Relaxed structures: Pm-3m KZnF3(110) on Pm-3m SrTiO3(110)

1 cell of KZnF3(110) on 1 of SrTiO3(110), with [001] along [001]; the film is strained by −3.3% and −3.3% in the plane and +3.2% along its normal. The learned potential PET-MAD placed the film on the substrate, for up to three pairs of terminations. DFT then relaxed up to 6 Å on each side of the interface, with the rest of the substrate held and the rest of the film rigid, and the same atoms of each slab alone.

The interface (21 F, 7 K, 21 O, 7 Sr, 7 Ti and 7 Zn atoms), relaxed in r2SCAN+rVV10:
70
Lattice="3.902 0 0 0 5.5182 0 0 0 53.76" pbc="T T F"
O 1.954 4.438 7.236
O 0.002 2.602 8.142
Sr 0.001 0.075 8.319
Ti 1.952 3.034 8.265
O 1.952 1.203 9.555
O 1.95 3.964 9.815
Ti 1.953 0.065 11.043
Sr 0.001 2.793 11.089
O 0 5.502 11.05
O 1.951 1.38 12.435
O 1.951 4.139 12.435
Sr 0 0 13.815
O 0 2.759 13.815
Ti 1.951 2.759 13.815
O 1.951 1.38 15.194
O 1.951 4.139 15.194
O 0 0 16.574
Ti 1.951 0 16.574
Sr 0 2.759 16.574
O 1.951 1.38 17.953
O 1.951 4.139 17.953
Sr 0 0 19.333
O 0 2.759 19.333
Ti 1.951 2.759 19.333
O 1.952 1.375 20.735
O 1.953 4.128 20.69
Ti 1.941 0.029 22.089
Sr 3.896 2.767 22.08
O 0.003 5.479 22.088
O 1.954 4.029 23.402
O 1.955 1.243 23.534
O 0.004 2.654 24.799
Ti 1.938 2.858 24.821
Sr 3.895 0.027 24.869
O 1.953 4.128 26.129
F 1.955 1.34 26.25
F 0.001 5.506 27.646
Zn 1.952 5.295 27.683
K 0 2.651 27.753
F 1.952 1.177 29.163
F 1.952 3.967 29.197
Zn 1.952 2.548 30.634
F 0.002 2.565 30.639
K 0.002 5.327 30.642
F 1.952 1.171 32.102
F 1.952 3.93 32.102
K 0.001 2.55 33.574
F 0.001 5.31 33.574
Zn 1.952 5.31 33.574
F 1.952 1.171 35.046
F 1.952 3.93 35.046
F 0.001 2.55 36.518
Zn 1.952 2.55 36.518
K 0.001 5.31 36.518
F 1.952 1.171 37.99
F 1.952 3.93 37.99
K 0.001 2.55 39.462
F 0.001 5.31 39.462
Zn 1.952 5.31 39.462
F 1.952 1.171 40.935
F 1.952 3.93 40.935
F 0 2.563 42.407
Zn 1.952 2.552 42.409
K 0.002 5.278 42.386
F 1.952 1.048 43.733
F 1.95 3.843 43.986
Zn 1.952 5.344 45.316
K 3.901 2.393 45.368
F 0.001 4.99 45.439
F 1.95 1.254 46.526

The strained slab of Pm-3m KZnF3(110) alone (21 F, 7 K and 7 Zn atoms), relaxed in r2SCAN+rVV10:
35
Lattice="3.902 0 0 0 5.5182 0 0 0 33.6" pbc="T T F"
F 1.952 1.224 6.796
K 0 2.4 7.901
F 0.001 4.993 7.885
Zn 1.952 5.331 8.021
F 1.952 3.807 9.315
F 1.951 1.024 9.604
Zn 1.952 2.539 10.906
F 0.001 2.557 10.92
K 0.001 5.27 10.956
F 1.952 1.159 12.386
F 1.952 3.918 12.386
K 0.001 2.539 13.858
F 0.001 5.298 13.858
Zn 1.952 5.298 13.858
F 1.952 1.159 15.33
F 1.952 3.918 15.33
F 0.001 2.539 16.802
Zn 1.952 2.539 16.802
K 0.001 5.298 16.802
F 1.952 1.159 18.274
F 1.952 3.918 18.274
K 0.001 2.539 19.746
F 0.001 5.298 19.746
Zn 1.952 5.298 19.746
F 1.952 1.159 21.219
F 1.952 3.918 21.219
Zn 1.952 2.541 22.693
F 0 2.551 22.691
K 0.002 5.266 22.669
F 1.952 1.036 24.017
F 1.95 3.831 24.27
Zn 1.952 5.332 25.6
K 3.901 2.381 25.652
F 0.001 4.978 25.723
F 1.95 1.242 26.81
